Relaxed surfaces of CuEuO2 (R-3m)

Miller indices refer to the conventional cell with roughly a = 3.6 Å, c = 17.1 Å. A slab's termination, or an adsorbate's site, needn't be the most stable one. Unless it was free, the lattice is the bulk crystal's, which may come from another functional.

A (01-12) slab (4 Cu, 4 Eu and 8 O atoms, net moment 24 μB), relaxed in r2SCAN:
16
Lattice="3.6671 0 0 0 6.007 0 0 0 25.6364" pbc="T T F"
O 0 2.059 7.881
Eu 1.834 0.854 8.429
Cu 0 3.734 8.448
O 0 5.445 8.947
O 1.834 0.959 10.703
Eu 0 5.615 11.322
Cu 1.834 2.63 11.357
O 1.834 4.306 11.98
O 0 5.88 13.656
Cu 0 1.549 14.279
Eu 1.834 4.571 14.314
O 0 3.22 14.933
O 1.834 4.741 16.69
Cu 1.834 0.445 17.188
Eu 0 3.325 17.208
O 1.834 2.12 17.755
